Relaxed structures: P4/nmm Ba2OTe(001) on C2/c SrSiO3(11-1)

6 cells of Ba2OTe(001) on 2 of SrSiO3(11-1), with [110] along [1-10]; the film is strained by +2.4% and −0.4% in the plane and −0.2% along its normal. The learned potential PET-MAD placed the film on the substrate, for up to three pairs of terminations. DFT then relaxed up to 6 Å on each side of the interface, with the rest of the substrate held and the rest of the film rigid, and the same atoms of each slab alone.

The interface (48 Ba, 168 O, 48 Si, 48 Sr and 24 Te atoms), relaxed in r2SCAN+rVV10:
336
Lattice="7.1017 0 0 -0.1635 21.8844 0 0 0 56" pbc="T T F"
O 2.866 5.192 6.982
O 2.784 16.134 6.982
Si 3.394 6.341 7.911
O 3.139 7.919 7.883
Si 3.312 17.284 7.911
O 3.057 18.861 7.883
O 5.063 6.262 8.15
O 4.981 17.205 8.15
Sr 1.751 3.675 8.457
Sr 5.389 8.805 8.51
Sr 1.669 14.617 8.457
Sr 5.307 19.747 8.51
O 0.516 9.973 8.748
O 0.434 20.915 8.748
O 6.81 4.489 9.118
O 6.728 15.431 9.118
Si 6.014 5.825 9.414
O 2.726 5.9 9.433
O 2.645 16.842 9.433
Si 5.932 16.767 9.414
O 0.778 1.711 9.646
O 0.696 12.653 9.646
Si 0.359 0.181 9.801
Si 0.277 11.123 9.801
O 6.703 7.186 9.915
O 6.621 18.128 9.915
O 5.786 0.215 10.035
O 5.704 11.157 10.035
Sr 1.844 8.245 10.1
Sr 1.762 19.187 10.1
Sr 5.508 2.799 10.432
Sr 5.426 13.741 10.432
O 3.049 3.68 10.75
O 5.002 5.372 10.67
O 4.089 9.213 10.691
O 2.967 14.622 10.75
O 4.921 16.314 10.67
O 4.007 20.155 10.691
Si 3.348 5.262 10.817
Si 3.266 16.204 10.817
Si 4.751 10.546 11.269
O 0.933 10.626 11.264
Si 4.67 21.488 11.269
O 0.851 21.568 11.264
O 4.061 0.874 11.831
O 3.979 11.816 11.831
O 2.963 6.241 12
O 2.881 17.183 12
Sr 1.945 1.974 12.183
Sr 1.863 12.917 12.183
Sr 5.394 7.397 12.31
Sr 5.313 18.34 12.31
O 6.55 2.956 12.535
O 5.778 10.067 12.488
O 6.468 13.898 12.535
O 5.696 21.01 12.488
Si 0.339 10.011 12.701
Si 0.257 20.953 12.701
O 0.718 8.472 12.773
O 0.636 19.414 12.773
Si 6.874 4.065 13.632
O 6.49 5.61 13.561
Si 6.792 15.007 13.632
O 6.408 16.552 13.561
O 0.755 0.148 13.837
O 0.673 11.091 13.837
O 1.429 4.017 13.852
O 1.347 14.959 13.852
Sr 1.819 6.657 14.058
Sr 1.737 17.6 14.058
Sr 5.349 1.146 14.156
Sr 5.268 12.088 14.156
O 4.256 7.715 14.447
O 4.175 18.657 14.447
O 3.203 2.249 14.568
O 3.121 13.191 14.568
Si 2.445 3.549 15.094
O 6.235 3.499 15.067
O 6.153 14.441 15.067
Si 2.364 14.491 15.094
O 4.216 10.338 15.5
O 4.135 21.28 15.5
O 3.139 4.88 15.634
Si 3.869 8.786 15.559
O 3.058 15.822 15.634
Si 3.788 19.728 15.559
O 2.214 8.689 15.752
O 2.133 19.631 15.752
Sr 1.861 0.386 16.03
Sr 5.371 5.857 16.03
Sr 1.779 11.328 16.03
Sr 5.289 16.799 16.03
O 1.425 3.025 16.308
O 1.343 13.967 16.308
O 0.5 6.833 16.426
O 0.418 17.776 16.426
Si 6.872 2.928 16.501
Si 6.79 13.87 16.501
O 6.525 1.375 16.559
O 6.443 12.318 16.559
Si 1.194 8.165 16.966
O 4.506 8.214 16.992
Si 1.112 19.107 16.966
O 4.424 19.157 16.992
O 0.436 9.464 17.492
O 0.354 20.407 17.492
O 6.485 3.998 17.613
O 6.403 14.941 17.613
Sr 5.392 10.568 17.904
Sr 5.31 21.51 17.904
Sr 1.82 5.056 18.002
Sr 1.739 15.998 18.002
O 2.966 0.623 18.223
O 2.211 7.697 18.208
O 2.884 11.565 18.223
O 2.129 18.639 18.208
Si 3.867 7.649 18.428
Si 3.785 18.591 18.428
O 4.251 6.104 18.499
O 4.169 17.046 18.499
Si 3.306 1.722 19.329
O 2.921 3.267 19.258
Si 3.224 12.664 19.329
O 2.84 14.209 19.258
O 4.962 1.674 19.55
O 4.207 8.748 19.534
O 4.88 12.616 19.55
O 4.125 19.69 19.534
Sr 5.352 4.315 19.756
Sr 5.271 15.257 19.756
Sr 1.699 9.745 19.854
Sr 1.617 20.688 19.854
O 0.688 5.372 20.144
O 0.606 16.315 20.144
O 6.655 10.849 20.266
O 6.573 21.791 20.266
O 2.667 1.157 20.765
Si 5.979 1.206 20.791
O 2.585 12.099 20.765
Si 5.897 12.148 20.791
O 0.648 7.995 21.198
O 0.566 18.938 21.198
O 6.672 2.538 21.332
Si 0.301 6.443 21.257
O 6.591 13.48 21.332
Si 0.219 17.385 21.257
O 5.747 6.346 21.45
O 5.666 17.288 21.45
Sr 1.802 3.514 21.727
Sr 5.312 8.985 21.727
Sr 1.72 14.456 21.727
Sr 5.23 19.927 21.727
O 4.958 0.682 22.005
O 4.876 11.624 22.005
O 4.033 4.491 22.123
O 3.952 15.433 22.123
Si 3.303 0.585 22.198
Si 3.221 11.527 22.198
O 2.874 9.975 22.257
O 2.793 20.917 22.257
Si 4.727 5.822 22.664
O 0.938 5.872 22.69
O 0.856 16.814 22.69
Si 4.646 16.764 22.664
O 3.969 7.122 23.189
O 3.888 18.064 23.189
O 2.916 1.656 23.311
O 2.835 12.598 23.311
Sr 1.823 8.225 23.601
Sr 1.742 19.167 23.601
Sr 5.353 2.713 23.7
Sr 5.272 13.656 23.7
O 5.744 5.354 23.905
O 6.417 9.223 23.921
O 5.662 16.296 23.905
O 6.336 20.165 23.921
Si 0.298 5.306 24.126
Si 0.217 16.248 24.126
O 0.682 3.761 24.197
O 0.601 14.704 24.197
O 6.467 0.914 24.961
O 6.345 11.837 25.028
Si 6.68 21.256 25.037
Si 6.742 10.296 25.069
O 0.631 6.413 25.227
O 0.539 17.361 25.226
O 1.303 10.253 25.278
O 1.235 21.196 25.262
Sr 1.79 1.972 25.441
Sr 1.693 12.907 25.458
Sr 5.136 18.369 25.532
Sr 5.23 7.394 25.573
O 4.015 14.142 25.645
O 4.276 3.124 25.792
O 3.092 8.489 25.938
O 3.028 19.452 25.935
O 6.152 9.675 26.515
Si 2.334 9.774 26.496
Si 2.259 20.729 26.492
O 6.068 20.663 26.47
Si 3.861 4.145 26.932
Si 3.672 15.077 26.866
O 4.131 5.723 26.987
O 3.98 16.659 26.962
O 3.082 0.187 27.05
O 2.205 4 27.051
O 3.018 11.095 27.07
O 2.035 14.946 27.109
Sr 1.694 6.612 27.328
Sr 1.527 17.531 27.351
Sr 5.353 1.147 27.502
O 1.359 9.186 27.725
Sr 5.283 11.998 27.67
O 1.296 20.126 27.722
O 0.483 2.188 27.813
Si 6.723 20.179 27.938
Si 6.794 9.137 27.973
O 0.429 13.064 27.959
O 6.304 18.638 28.046
O 6.416 7.593 28.083
O 4.381 14.412 28.202
Si 1.185 3.544 28.289
O 4.493 3.55 28.341
Si 1.064 14.472 28.403
O 0.419 4.881 28.654
O 0.211 15.792 28.665
O 6.476 21.355 28.959
O 6.49 10.223 29.084
Sr 5.268 16.751 29.14
Sr 1.773 0.552 29.333
Sr 1.711 11.305 29.368
O 2.17 3.102 29.532
Sr 5.534 5.709 29.466
O 2.119 14.179 29.635
O 4.157 1.391 29.749
Si 3.805 2.943 29.749
Si 3.775 13.967 29.701
O 3.924 12.382 29.806
O 4.462 14.982 30.7
O 4.33 3.918 30.876
Te 2.552 9.13 32.211
Ba 5.656 1.723 32.361
Ba 2.553 5.284 32.43
Ba 6.107 9.237 32.362
Ba 2.803 12.917 32.602
Ba 5.947 16.15 32.629
Ba 2.222 19.851 32.611
Te 5.759 19.808 32.718
Te 2.083 1.52 32.79
Te 6.195 5.703 32.845
Te 6.391 12.65 32.914
Te 2.326 16.444 33.011
O 5.83 1.777 34.829
O 2.523 5.37 34.849
O 6.09 9.077 34.832
O 2.638 12.656 34.972
O 5.933 16.258 35.018
O 2.259 19.992 34.951
Ba 0.647 3.541 35.687
Ba 0.723 7.215 35.742
Ba 4.313 7.227 35.722
Ba 0.459 21.824 35.739
Ba 4.332 10.843 35.801
Ba 0.75 10.902 35.761
Ba 0.696 14.476 35.785
Ba 4.134 18.148 35.764
Ba 4.037 21.782 35.803
Ba 4.215 3.58 35.853
Ba 0.57 18.113 35.856
Ba 4.227 14.525 35.953
O 2.508 1.743 36.67
O 6.031 5.39 36.67
O 2.453 9.037 36.67
O 5.977 12.685 36.67
O 2.399 16.332 36.67
O 5.922 19.98 36.67
Te 6.062 1.742 38.759
Te 2.483 5.389 38.759
Te 6.007 9.037 38.759
Te 2.429 12.684 38.759
Te 5.953 16.331 38.759
Te 2.374 19.979 38.759
Ba 2.508 1.742 39.106
Ba 6.031 5.39 39.106
Ba 2.453 9.037 39.106
Ba 5.977 12.684 39.106
Ba 2.399 16.332 39.106
Ba 5.922 19.979 39.106
Ba 6.055 1.742 42.431
Ba 2.477 5.39 42.431
Ba 6.001 9.037 42.431
Ba 2.423 12.684 42.431
Ba 5.946 16.332 42.431
Ba 2.368 19.979 42.431
Te 2.505 1.742 42.777
Te 6.028 5.389 42.777
Te 2.45 9.037 42.777
Te 5.974 12.684 42.777
Te 2.396 16.331 42.777
Te 5.919 19.979 42.777
O 6.059 1.743 44.867
O 2.481 5.39 44.867
O 6.004 9.038 44.867
O 2.426 12.685 44.867
O 5.95 16.332 44.867
O 2.372 19.98 44.867
Ba 0.718 3.564 45.743
Ba 4.269 3.566 45.724
Ba 0.691 7.213 45.724
Ba 4.242 7.211 45.743
Ba 0.664 10.858 45.743
Ba 4.215 10.861 45.724
Ba 0.637 14.508 45.724
Ba 4.187 14.506 45.743
Ba 0.609 18.153 45.743
Ba 4.16 18.156 45.724
Ba 0.582 21.803 45.724
Ba 4.133 21.801 45.743
O 2.515 1.746 46.623
O 6.038 5.393 46.623
O 2.46 9.041 46.623
O 5.984 12.688 46.623
O 2.406 16.335 46.623
O 5.929 19.983 46.623
Te 6.067 1.742 48.679
Te 2.489 5.389 48.679
Te 6.012 9.036 48.679
Te 2.434 12.684 48.679
Te 5.958 16.331 48.679
Te 2.38 19.979 48.679
Ba 2.514 1.743 48.998
Ba 6.038 5.39 48.998
Ba 2.46 9.038 48.998
Ba 5.984 12.685 48.998
Ba 2.405 16.332 48.998
Ba 5.929 19.98 48.998

The strained slab of P4/nmm Ba2OTe(001) alone (48 Ba, 24 O and 24 Te atoms), relaxed in r2SCAN+rVV10:
96
Lattice="7.1017 0 0 -0.1635 21.8844 0 0 0 30.24" pbc="T T F"
Ba 6.061 1.729 6.888
Ba 2.482 5.378 6.889
Ba 6.01 9.025 6.89
Ba 2.434 12.671 6.891
Ba 5.953 16.317 6.89
Ba 2.372 19.966 6.888
Te 2.511 1.727 7.206
Te 6.035 5.376 7.207
Te 2.46 9.023 7.21
Te 5.986 12.669 7.208
Te 2.404 16.318 7.206
Te 5.927 19.962 7.208
O 6.061 1.733 9.265
O 2.484 5.379 9.266
O 6.011 9.026 9.269
O 2.433 12.676 9.269
O 5.953 16.323 9.269
O 2.375 19.969 9.267
Ba 4.265 3.546 10.144
Ba 0.693 7.206 10.145
Ba 4.22 10.842 10.148
Ba 0.635 14.496 10.144
Ba 4.167 18.14 10.142
Ba 0.582 21.792 10.144
Ba 0.713 3.561 10.165
Ba 4.245 7.195 10.167
Ba 0.669 10.854 10.17
Ba 4.186 14.495 10.17
Ba 0.616 18.146 10.169
Ba 4.134 21.785 10.166
O 2.504 1.727 11.023
O 6.028 5.375 11.023
O 2.45 9.022 11.023
O 5.974 12.67 11.023
O 2.395 16.317 11.023
O 5.919 19.964 11.023
Te 6.059 1.727 13.112
Te 2.48 5.374 13.112
Te 6.004 9.021 13.112
Te 2.426 12.669 13.112
Te 5.949 16.316 13.112
Te 2.371 19.964 13.112
Ba 2.505 1.727 13.46
Ba 6.028 5.374 13.46
Ba 2.45 9.022 13.46
Ba 5.974 12.669 13.46
Ba 2.396 16.317 13.46
Ba 5.919 19.964 13.46
Ba 6.052 1.727 16.784
Ba 2.474 5.374 16.784
Ba 5.998 9.022 16.784
Ba 2.419 12.669 16.784
Ba 5.943 16.317 16.784
Ba 2.365 19.964 16.784
Te 2.502 1.726 17.131
Te 6.025 5.374 17.131
Te 2.447 9.021 17.131
Te 5.971 12.669 17.131
Te 2.393 16.316 17.131
Te 5.916 19.963 17.131
O 6.056 1.728 19.22
O 2.478 5.375 19.22
O 6.001 9.022 19.22
O 2.423 12.67 19.22
O 5.947 16.317 19.22
O 2.368 19.965 19.22
Ba 0.715 3.548 20.096
Ba 4.266 3.551 20.078
Ba 0.688 7.198 20.078
Ba 4.239 7.196 20.096
Ba 0.661 10.843 20.096
Ba 4.212 10.845 20.078
Ba 0.634 14.493 20.078
Ba 4.184 14.491 20.096
Ba 0.606 18.138 20.096
Ba 4.157 18.14 20.078
Ba 0.579 21.788 20.078
Ba 4.13 21.785 20.096
O 2.512 1.731 20.976
O 6.035 5.378 20.976
O 2.457 9.025 20.976
O 5.981 12.673 20.976
O 2.403 16.32 20.976
O 5.926 19.968 20.976
Te 6.064 1.726 23.033
Te 2.486 5.374 23.033
Te 6.009 9.021 23.033
Te 2.431 12.668 23.033
Te 5.955 16.316 23.033
Te 2.377 19.963 23.033
Ba 2.511 1.728 23.352
Ba 6.035 5.375 23.352
Ba 2.457 9.022 23.352
Ba 5.981 12.67 23.352
Ba 2.402 16.317 23.352
Ba 5.926 19.965 23.352
